Relaxed structures from a DFT study of the aqueous oxidation of the Ge-Ge bond of GeH2(GeH3)-GeH3 (a cluster model of germanium) by HOCl; 3 further explicit waters, one-step oxidation

They can include metastable forms and fragments. Learned potentials proposed many of the starting structures.

The reactants' complex (1 Cl, 3 Ge, 15 H and 4 O atoms, singlet), relaxed in B3LYP-D4 in a continuum of water:
23
pbc="F F F"
Ge -0.645 1.547 2.228
Ge 0.027 1.883 -0.092
Ge -1.855 1.544 -1.602
O 0.29 -1.361 -1.989
Cl -0.207 -2.633 -3.01
O -0.928 -1.75 0.241
O 2.76 -1.635 -0.633
O 1.337 -1.677 1.736
H 0.561 1.148 3.108
H -1.698 0.424 2.331
H -1.263 2.835 2.812
H 0.566 3.322 -0.264
H 1.179 0.921 -0.446
H -1.398 1.453 -3.074
H -2.848 2.72 -1.481
H -2.612 0.248 -1.249
H -0.245 -1.5 -1.123
H 1.446 -0.839 2.213
H -1.503 -0.996 0.445
H 3.284 -0.83 -0.762
H 1.984 -1.525 -1.223
H 1.938 -1.611 0.954
H -0.17 -1.689 0.882

The products' complex (1 Cl, 3 Ge, 15 H and 4 O atoms, singlet), relaxed in B3LYP-D4 in a continuum of water:
23
pbc="F F F"
Ge 1.517 -1.121 -2.235
Ge 0.938 1.021 -1.227
Ge -2.228 0.972 -2.063
O -0.865 1.012 -0.843
Cl 2.372 -0.949 3.069
O 0.259 1.307 3.088
O 0.018 -2.123 1.452
O -1.305 0.079 1.45
H 1.049 -1.169 -3.701
H 3.044 -1.322 -2.185
H 0.837 -2.269 -1.463
H 1.151 2.228 -2.162
H 1.571 1.267 0.153
H -2.169 2.298 -2.836
H -1.988 -0.24 -2.976
H -3.486 0.833 -1.198
H -0.748 0.627 2.112
H -0.101 1.392 3.985
H 0.981 0.627 3.158
H 0.829 -1.823 1.943
H 0.323 -2.301 0.546
H -1.16 0.49 0.503
H -0.84 -0.837 1.428

A reactant or product on its own (1 Cl, 7 H and 4 O atoms, singlet), relaxed in B3LYP-D4 in a continuum of water:
12
pbc="F F F"
O -1.75 -0.798 0.442
O 1.627 0.768 -0.41
O -0.838 0.903 -1.528
O 0.852 -0.689 1.569
Cl 1.711 -2.155 1.421
H -2.402 -0.41 1.044
H -1.264 0.288 -0.881
H 1.91 1.655 -0.139
H 0.767 0.895 -0.895
H -0.912 0.461 -2.388
H 1.212 -0.099 0.811
H -0.913 -0.82 0.954
